Relaxed surfaces of La3SrSb2 (P4/nmm)

Miller indices refer to the conventional cell with roughly a = 4.7 Å, c = 17.9 Å. A slab's termination, or an adsorbate's site, needn't be the most stable one. Unless it was free, the lattice is the bulk crystal's, which may come from another functional.

A (001) slab (6 La, 4 Sb and 2 Sr atoms, net moment 2.8 μB), relaxed in r2SCAN+rVV10:
12
Lattice="4.6875 0 0 0 4.6875 0 0 0 31.3075" pbc="T T F"
Sr 1.172 1.172 7.872
Sb 3.516 3.516 8.62
La 3.516 1.172 11.095
La 1.172 3.516 11.095
Sb 3.516 3.516 13.582
La 1.172 1.172 14.383
La 3.516 3.516 16.924
Sb 1.172 1.172 17.725
La 3.516 1.172 20.212
La 1.172 3.516 20.212
Sb 1.172 1.172 22.687
Sr 3.516 3.516 23.435

A (112) slab (24 La, 16 Sb and 8 Sr atoms, net moment 18.3 μB), relaxed in r2SCAN+rVV10:
48
Lattice="6.6291 0 0 0 19.4614 0 0 0 26.4236" pbc="T T F"
Sb 0 13.55 7.823
Sb 0 3.951 7.973
Sr 3.315 14.293 8.005
La 1.685 1.139 8.448
La 4.944 1.139 8.448
La 3.315 4.587 8.364
La 1.564 10.729 8.502
La 5.065 10.729 8.502
Sr 0 16.758 8.876
Sb 3.315 17.584 9.067
La 0 6.968 9.168
Sb 3.315 7.804 9.27
Sb 3.315 12.388 10.901
Sb 3.315 2.677 10.987
Sr 0 13.166 11.206
La 0 3.485 11.286
La 1.644 19.236 11.551
La 4.985 19.236 11.551
La 1.631 9.542 11.665
La 4.998 9.542 11.665
Sr 3.315 15.641 12.02
La 3.315 5.878 12.114
Sb 0 16.357 12.302
Sb 0 6.664 12.433
Sb 0 1.508 13.991
Sb 0 11.275 14.122
La 3.315 2.293 14.31
Sr 3.315 11.992 14.403
La 1.631 18.091 14.759
La 4.998 18.091 14.759
La 1.644 8.397 14.873
La 4.985 8.397 14.873
La 0 4.686 15.138
Sr 0 14.467 15.217
Sb 3.315 5.495 15.437
Sb 3.315 15.244 15.523
Sb 3.315 0.367 17.153
La 0 1.203 17.256
Sb 3.315 10.049 17.356
Sr 0 10.875 17.547
La 1.564 16.904 17.922
La 5.065 16.904 17.922
La 1.685 7.032 17.976
La 4.944 7.032 17.976
La 3.315 3.584 18.059
Sr 3.315 13.34 18.418
Sb 0 4.22 18.45
Sb 0 14.082 18.6

A (100) slab (18 La, 12 Sb and 6 Sr atoms, net moment 10.2 μB), relaxed in r2SCAN+rVV10:
36
Lattice="4.6875 0 0 0 18.2976 0 0 0 27.3586" pbc="T T F"
La 3.516 4.893 7.541
La 3.516 13.697 7.492
Sr 1.172 1.107 7.674
Sb 1.172 15.949 7.912
La 1.172 8.106 8.072
Sb 1.172 11.406 8.077
Sb 3.516 2.12 9.9
La 1.172 4.578 9.976
Sb 3.516 7.035 10.128
Sr 3.516 16.901 10.143
La 3.516 10.493 10.278
La 1.172 13.728 10.47
Sr 1.172 1.317 12.371
La 1.172 7.87 12.431
La 3.516 4.549 12.505
La 3.516 13.695 12.645
Sb 1.172 16.249 12.616
Sb 1.172 11.213 12.66
Sb 3.516 2.048 14.743
La 1.172 4.602 14.714
Sb 3.516 7.084 14.699
La 3.516 10.428 14.928
La 1.172 13.749 14.854
Sr 3.516 16.981 14.988
La 3.516 4.57 16.889
La 1.172 7.805 17.081
Sr 1.172 1.396 17.216
Sb 1.172 11.262 17.231
La 3.516 13.72 17.383
Sb 1.172 16.177 17.459
Sb 3.516 6.892 19.281
La 3.516 10.192 19.286
Sb 3.516 2.348 19.447
Sr 3.516 17.191 19.685
La 1.172 13.405 19.818
La 1.172 4.601 19.866

A (101) slab (18 La, 12 Sb and 6 Sr atoms, net moment 7.7 μB), relaxed in r2SCAN+rVV10:
36
Lattice="4.6875 0 0 0 18.8885 0 0 0 29.2564" pbc="T T F"
La 1.172 3.81 7.856
Sr 1.172 16.376 8.643
La 3.516 6.746 8.986
Sb 1.172 0.695 9.477
Sb 3.516 10.025 9.692
La 1.172 12.279 9.684
La 3.516 2.932 10.111
Sb 3.516 14.714 10.411
Sb 1.172 5.292 10.805
Sr 3.516 18.14 11.524
La 1.172 8.614 11.6
La 1.172 2.307 12.527
La 3.516 11.822 12.512
Sr 1.172 14.956 13.04
La 3.516 5.562 13.213
Sb 3.516 8.826 14.019
Sb 1.172 18.205 14.027
La 1.172 11.237 14.597
La 3.516 1.835 14.66
Sb 1.172 4.246 15.238
Sb 3.516 13.756 15.23
La 1.172 7.51 16.043
Sr 3.516 17.004 16.217
La 1.172 1.25 16.744
La 3.516 10.765 16.729
La 3.516 4.458 17.656
Sr 1.172 13.821 17.732
Sb 3.516 7.781 18.451
Sb 1.172 17.247 18.846
La 1.172 10.14 19.145
La 3.516 0.794 19.572
Sb 1.172 3.047 19.565
Sb 3.516 12.377 19.78
La 1.172 6.326 20.27
Sr 3.516 15.585 20.613
La 3.516 9.262 21.4

A (114) slab (24 La, 16 Sb and 8 Sr atoms, net moment 17.9 μB), relaxed in r2SCAN+rVV10:
48
Lattice="6.6291 0 0 0 22.596 0 0 0 27.5169" pbc="T T F"
Sr 0 21.088 7.731
Sb 3.315 21.788 8.064
La 1.693 2.194 8.287
La 4.937 2.194 8.287
Sb 0 5.006 8.681
La 3.315 5.482 9.247
Sr 3.315 19.074 10.206
Sb 0 19.606 10.709
La 0 7.457 10.786
La 1.638 22.569 10.89
La 4.991 22.569 10.89
Sb 3.315 8.175 11.147
Sb 3.315 2.891 11.183
La 1.546 11.123 11.325
La 5.083 11.123 11.325
Sb 0 13.966 11.299
La 0 3.548 11.716
Sr 3.315 14.538 11.718
Sr 0 16.872 12.849
La 3.315 5.527 13.272
Sb 3.315 17.535 13.391
La 1.634 20.478 13.568
La 4.995 20.478 13.568
Sb 0 0.862 13.724
Sb 0 6.175 13.793
La 1.634 9.155 13.949
La 4.995 9.155 13.949
Sb 3.315 12.098 14.126
La 3.315 1.511 14.245
Sr 0 12.761 14.668
La 0 3.49 15.801
Sr 3.315 15.096 15.799
Sb 0 15.668 16.218
La 1.546 18.511 16.192
La 5.083 18.511 16.192
Sb 3.315 4.147 16.334
Sb 3.315 21.459 16.369
La 1.638 7.065 16.626
La 4.991 7.065 16.626
La 0 22.177 16.731
Sb 0 10.027 16.808
Sr 3.315 10.56 17.31
La 3.315 1.556 18.27
Sb 0 2.032 18.835
La 1.693 4.844 19.23
La 4.937 4.844 19.23
Sb 3.315 7.845 19.453
Sr 0 8.546 19.786

A (113) slab (24 La, 16 Sb and 8 Sr atoms, net moment 8.3 μB), relaxed in r2SCAN+rVV10:
48
Lattice="6.6291 0 0 3.3145 20.8249 0 0 0 26.3622" pbc="T T F"
Sr 3.315 20.003 7.846
La 1.635 2.859 7.882
La 4.994 2.859 7.882
Sb 6.629 5.715 7.962
Sb 6.629 20.798 8.22
La 3.315 6.222 8.533
Sb 6.629 14.983 9.287
La 5.077 12.126 9.573
La 8.181 12.126 9.573
La 6.629 8.419 9.715
Sr 3.315 15.563 9.65
Sb 3.315 9.22 10.025
Sr 6.629 18.12 10.497
Sb 3.315 3.823 10.716
La 1.544 0.897 10.966
La 5.085 0.897 10.966
Sb 3.315 18.673 10.96
La 6.629 4.576 11.131
Sb 3.315 13.314 12.241
La 3.315 6.798 12.396
Sr 6.629 14.145 12.632
La 5.067 10.435 12.734
La 8.191 10.435 12.734
Sb 6.629 7.45 12.799
Sb 6.629 2.296 13.563
La 4.877 20.136 13.628
La 8.381 20.136 13.628
Sr 3.315 16.426 13.73
La 3.315 2.949 13.966
Sb 6.629 17.257 14.121
La 6.629 5.171 15.231
La 1.544 8.85 15.396
La 5.085 8.85 15.396
Sb 6.629 11.899 15.402
Sb 3.315 5.924 15.647
Sr 3.315 12.451 15.866
Sb 3.315 0.526 16.337
La 6.629 1.327 16.647
Sr 6.629 15.008 16.712
La 4.867 18.445 16.789
La 8.391 18.445 16.789
Sb 3.315 15.589 17.075
La 3.315 3.524 17.829
Sb 3.315 9.774 18.142
Sb 6.629 4.031 18.4
La 1.635 6.887 18.48
La 4.994 6.887 18.48
Sr 6.629 10.569 18.517

A (213) slab (36 La, 24 Sb and 12 Sr atoms, net moment 21.4 μB), relaxed in r2SCAN+rVV10:
72
Lattice="10.4815 0 0 -2.0963 19.3482 0 0 0 27.5268" pbc="T T F"
Sr 1.74 2.936 8.037
La -1.471 16.038 8.013
La 0.656 12.773 8.32
Sb 4.653 4.208 8.563
Sb 3.741 13.804 8.782
La 1.657 16.394 8.853
Sb -0.418 19.098 8.883
La 2.64 6.935 8.953
Sb 0.727 9.637 9.113
La 5.694 7.16 9.582
La 5.048 16.765 9.61
Sr 4.758 0.962 9.672
Sr 7.754 3.779 9.833
La 3.694 10.736 9.956
La 6.861 13.438 10.042
Sb 0.455 4.837 10.433
La 9.003 7.613 10.476
Sb -0.497 14.568 10.744
Sb 7.845 0.58 10.901
La 7.876 17.296 10.882
Sb 6.82 10.159 11.013
Sr 0.508 1.618 11.688
La 0.516 17.608 11.732
Sr 3.663 4.475 11.832
La 1.495 7.894 11.837
La -0.506 11.336 11.777
La 2.648 14.103 11.934
Sb 6.841 5.632 12.476
Sb 5.776 15.248 12.558
La 3.649 17.896 12.639
La 4.683 8.204 12.734
Sb 3.682 1.28 12.921
Sb 2.62 10.895 13.031
La 5.786 12.042 13.641
Sr 6.832 2.331 13.706
La 6.718 18.262 13.697
Sr -0.543 5.164 13.821
La 7.956 8.581 13.83
La -1.593 14.801 13.886
Sb 1.572 15.948 14.496
Sb 2.607 6.216 14.606
La -0.49 18.639 14.793
La 0.544 8.947 14.888
Sb 8.898 11.595 14.969
Sb 9.929 1.863 15.051
La 1.544 12.74 15.592
Sr 2.626 3.02 15.695
La 4.699 15.508 15.75
La 2.698 18.949 15.69
Sr 5.78 5.877 15.838
La 3.676 9.235 15.795
Sb 7.854 16.684 16.514
Sb 8.926 6.915 16.626
La 6.798 9.547 16.645
Sb 4.69 12.275 16.783
Sb 5.834 2.658 17.094
La 5.671 19.231 17.051
La 7.813 13.405 17.485
La 0.499 16.107 17.571
Sr 9.017 3.716 17.694
La 0.595 0.335 17.945
Sr 1.531 6.534 17.855
La -0.856 10.078 17.917
Sb 3.466 17.207 18.414
La 3.649 0.56 18.574
Sb 4.611 7.745 18.644
La 2.535 10.45 18.674
Sb 0.452 13.039 18.744
Sb 1.636 3.287 18.964
La 3.537 14.07 19.207
Sr 4.549 4.559 19.489
La 5.664 10.805 19.514

A (201) slab (30 La, 20 Sb and 10 Sr atoms, net moment 14.3 μB), relaxed in r2SCAN+rVV10:
60
Lattice="4.6875 0 0 0 36.8942 0 0 0 26.9295" pbc="T T F"
La 3.516 22.799 7.59
Sb 1.172 20.634 7.757
Sr 3.516 1.091 7.873
La 1.172 4.451 8.358
Sb 1.172 24.958 8.613
La 1.172 13.248 9.043
La 3.516 7.591 9.091
La 1.172 28.197 9.095
La 3.516 31.325 9.078
Sb 3.516 10.901 9.397
Sr 3.516 18.906 9.545
Sr 1.172 34.897 9.737
Sb 3.516 15.374 9.776
Sb 1.172 1.492 10.246
La 1.172 22.193 10.555
La 3.516 3.94 10.673
La 3.516 25.469 10.887
Sb 1.172 6.368 11.06
Sb 3.516 28.861 11.308
La 1.172 9.736 11.458
La 1.172 31.326 11.544
Sb 3.516 33.765 11.904
La 3.516 12.935 12.06
Sr 1.172 16.088 12.111
Sb 1.172 19.424 12.33
Sr 3.516 0.32 12.49
La 3.516 21.929 12.713
La 1.172 3.573 12.945
Sb 1.172 24.389 13.079
La 3.516 6.793 13.451
La 1.172 27.719 13.478
Sb 3.516 10.123 13.85
La 3.516 30.939 13.985
La 1.172 12.583 14.217
Sr 1.172 34.192 14.439
Sb 3.516 15.088 14.6
Sr 3.516 18.424 14.819
La 1.172 21.577 14.869
Sb 1.172 0.747 15.025
La 3.516 3.186 15.386
La 3.516 24.776 15.472
Sb 1.172 5.651 15.622
Sb 3.516 28.144 15.87
La 1.172 9.043 16.042
La 1.172 30.572 16.257
La 3.516 12.319 16.374
Sb 3.516 33.02 16.684
Sb 1.172 19.138 17.154
Sr 3.516 36.509 17.193
Sr 1.172 15.606 17.385
Sb 1.172 23.611 17.532
La 3.516 6.315 17.835
La 1.172 26.921 17.839
La 1.172 3.187 17.852
La 3.516 21.264 17.887
Sb 3.516 9.554 18.316
La 3.516 30.061 18.571
Sr 1.172 33.421 19.057
Sb 3.516 13.878 19.173
La 1.172 11.713 19.34

A (212) slab (36 La, 24 Sb and 12 Sr atoms, net moment 18.4 μB), relaxed in r2SCAN+rVV10:
72
Lattice="10.4815 0 0 2.0963 18.7718 0 0 0 27.819" pbc="T T F"
Sb 0.569 4.146 7.898
La 8.712 6.363 8.13
La 6.905 12.47 8.416
La 4.626 15.836 8.429
Sr 0.52 0.879 8.495
Sb 7.069 9.241 8.924
Sr 3.636 3.536 8.98
Sb 9.965 13.479 8.955
La 7.904 16.114 9.197
La 1.38 6.892 9.38
Sb 3.669 0.104 9.508
Sb 6.739 4.565 9.892
La 9.972 10.335 9.891
La 11.225 16.337 10.056
La 4.813 7.252 10.188
La 2.633 13.016 10.208
Sr 6.813 1.187 10.401
Sb 2.639 9.737 10.918
Sb 5.78 14.087 10.95
Sr 9.924 3.98 11.1
La 3.714 16.759 11.32
La 7.966 7.359 11.539
Sb 9.93 0.616 11.65
La 5.825 10.783 11.745
Sb 2.664 5.025 11.898
La 8.927 13.501 12.121
La 6.831 17.04 12.183
La 11.074 7.598 12.511
Sr 2.608 1.636 12.554
Sb 12.051 14.6 12.878
Sb 8.947 10.231 13
Sr 5.773 4.471 13.141
La 9.905 17.229 13.216
La 3.757 7.818 13.504
Sb 5.753 1.144 13.697
La 1.596 11.315 13.709
Sb 8.921 5.411 14.122
La 4.693 14.012 14.11
La 2.532 17.509 14.315
La 6.865 8.097 14.603
Sr 8.901 2.084 14.678
Sb 7.824 15.096 14.819
Sb 4.719 10.726 14.941
Sr 1.585 4.918 15.265
La 5.697 17.729 15.308
La 9.939 8.287 15.636
La 7.843 11.826 15.698
Sb 1.528 1.53 15.921
La 10.945 14.543 16.074
Sb 4.744 5.939 16.169
La 8.805 17.967 16.28
La 2.575 8.568 16.499
Sr 4.75 2.574 16.719
Sb 10.99 11.239 16.869
Sb 3.65 15.59 16.901
Sr 7.861 5.368 17.418
La 3.656 12.311 17.611
La 11.957 18.074 17.631
La 5.546 8.99 17.763
Sb 7.935 1.989 17.927
La 6.799 14.992 17.928
Sb 11.005 6.451 18.311
La 4.909 18.434 18.439
La 8.866 9.213 18.622
Sr 0.557 3.019 18.839
Sb 6.805 11.847 18.864
Sb 9.702 16.086 18.895
Sr 3.673 5.676 19.324
La 1.663 9.491 19.39
La 9.866 12.857 19.403
La 5.963 0.192 19.69
Sb 3.623 2.409 19.921

A (111) slab (24 La, 16 Sb and 8 Sr atoms, net moment 15.3 μB), relaxed in r2SCAN+rVV10 with the first 18 atoms held:
48
Lattice="6.6291 0 0 3.3145 18.5954 0 0 0 28.248" pbc="T T F"
La 6.629 8.775 12.125
Sb 3.315 9.571 12.27
La 1.657 2.741 12.717
La 4.972 2.741 12.717
Sb 3.315 14.455 13.154
Sr 6.629 15.234 13.295
Sr 3.315 17.822 13.764
Sb 3.315 0.004 13.905
La 4.972 11.719 14.343
La 8.286 11.719 14.343
Sb 3.315 4.889 14.79
La 6.629 5.685 14.934
La 3.315 8.184 15.387
Sb 6.629 8.98 15.531
La 1.657 2.15 15.978
La 4.972 2.15 15.978
Sb 6.629 13.865 16.416
Sr 3.315 14.643 16.557
La 5.067 12.824 7.837
La 8.191 12.824 7.837
Sb 3.315 6.166 8.388
La 6.629 6.821 8.665
La 3.315 9.348 9.031
Sb 6.629 10.118 9.017
La 1.662 3.46 9.336
La 4.967 3.46 9.336
Sb 6.629 15.063 9.777
Sr 3.315 15.862 10.016
Sb 6.629 0.683 10.53
Sr 6.629 18.444 10.459
La 4.982 12.322 11.033
La 8.276 12.322 11.033
Sb 6.629 5.434 11.578
La 3.315 6.267 11.733
Sr 6.629 17.236 17.079
Sb 3.315 18.096 17.25
La 4.942 11.091 17.784
La 8.316 11.091 17.784
La 3.315 5.046 18.049
Sb 6.629 4.23 18.089
La 6.629 7.568 18.424
Sb 3.315 8.257 18.673
La 1.698 1.47 19.425
La 4.931 1.47 19.425
Sb 3.315 13.339 19.644
Sr 6.629 14.068 19.878
Sr 3.315 16.595 20.363
Sb 6.629 17.396 20.463

A (214) slab (36 La, 24 Sb and 12 Sr atoms, net moment 19.6 μB), relaxed in r2SCAN+rVV10:
72
Lattice="10.4815 0 0 4.1926 20.1274 0 0 0 28.0169" pbc="T T F"
La 4.647 17.184 7.967
Sb 1.722 0 8.615
La 6.929 14 8.672
La 7.988 17.61 8.651
Sb 10.047 15.06 8.996
Sr 4.671 1.485 9.158
Sr 7.83 4.363 9.287
La 11.263 18.121 9.429
Sb 10.862 5.657 9.776
La 8.834 8.249 9.751
Sb 7.035 10.998 9.857
La 13.136 14.885 10.355
Sb 7.807 1.245 10.488
La 11.993 8.657 10.55
La 9.995 12.179 10.528
La 14.21 18.797 10.654
Sr 3.642 5.386 10.849
Sb 5.82 16.133 10.842
Sr 0.572 2.43 10.865
La 4.828 9.169 11.382
Sb 6.816 6.516 11.683
Sb 2.619 11.739 11.658
La 6.865 19.276 11.703
La 8.955 15.812 12.075
La 5.785 13.03 12.248
Sb 3.651 2.334 12.312
La 9.854 19.653 12.5
Sb 12.048 17.033 12.598
La 7.934 9.687 12.847
Sr 9.959 6.178 13.046
Sr 6.803 3.365 13.099
La 8.856 0.029 13.451
Sb 2.637 7.446 13.504
Sb 8.913 12.812 13.519
La 10.903 10.059 13.691
La 4.686 16.669 13.962
La 12.084 13.938 14.055
La 1.674 0.421 14.326
Sb 9.941 3.034 14.513
Sb 7.858 17.795 14.498
La 3.721 10.451 14.566
Sr 5.775 7.115 14.918
Sr 2.619 4.302 14.971
La 4.644 0.793 15.17
Sb 4.723 13.574 15.419
La 6.917 10.955 15.517
Sb 8.927 8.146 15.704
La 10.985 17.577 15.769
La 7.816 14.796 15.942
Sb 5.762 3.964 16.334
La 9.906 11.331 16.314
Sb 14.152 18.868 16.359
La 7.749 1.311 16.635
Sr 8.936 5.094 17.168
Sr 12.006 8.049 17.152
Sb 10.95 14.474 17.175
La 2.56 11.81 17.363
La 0.585 1.823 17.467
Sb 4.771 9.234 17.529
La 6.776 18.428 17.489
La 3.634 15.723 17.661
Sb 1.715 4.823 18.241
Sb 9.735 19.609 18.16
La 3.744 2.23 18.266
La 5.507 12.486 18.588
Sr 4.748 6.117 18.73
Sr 7.907 8.995 18.859
Sb 6.723 15.547 19.021
La 9.842 16.607 19.345
Sb 10.856 10.48 19.401
La 8.783 12.997 19.366
La 12.123 13.423 20.05

A (110) slab (24 La, 16 Sb and 8 Sr atoms, net moment 14.1 μB), relaxed in r2SCAN+rVV10:
48
Lattice="6.6291 0 0 0 18.2976 0 0 0 28.8981" pbc="T T F"
La 1.523 13.599 7.924
La 5.106 13.599 7.924
Sb 0 16.213 9.323
Sr 0 1.345 9.351
Sr 3.315 16.999 9.437
Sb 3.315 2.045 9.468
Sb 0 11.095 9.517
Sb 3.315 7.188 9.608
La 0 7.838 9.694
La 3.315 10.44 9.699
La 1.757 4.572 10.977
La 4.872 4.572 10.977
La 1.517 13.701 11.022
La 5.112 13.701 11.022
Sr 3.315 1.284 12.749
Sb 0 2.117 12.718
Sr 0 16.966 12.738
Sb 0 7.002 12.786
La 3.315 7.919 12.845
La 0 10.43 12.845
Sb 3.315 11.333 12.828
Sb 3.315 16.135 12.753
La 1.655 4.543 14.365
La 4.974 4.543 14.365
La 1.655 13.755 14.533
La 4.974 13.755 14.533
Sb 3.315 2.162 16.145
Sb 3.315 6.965 16.071
La 0 7.867 16.053
La 3.315 10.378 16.053
Sb 0 11.296 16.112
Sr 3.315 17.013 16.15
Sr 0 1.332 16.16
Sb 0 16.181 16.18
La 1.517 4.597 17.876
La 5.112 4.597 17.876
La 1.757 13.725 17.921
La 4.872 13.725 17.921
La 3.315 7.857 19.199
La 0 10.46 19.204
Sb 3.315 11.109 19.29
Sb 0 7.202 19.381
Sb 3.315 16.253 19.43
Sr 3.315 1.298 19.461
Sr 0 16.953 19.547
Sb 0 2.085 19.575
La 1.523 4.699 20.974
La 5.106 4.699 20.974
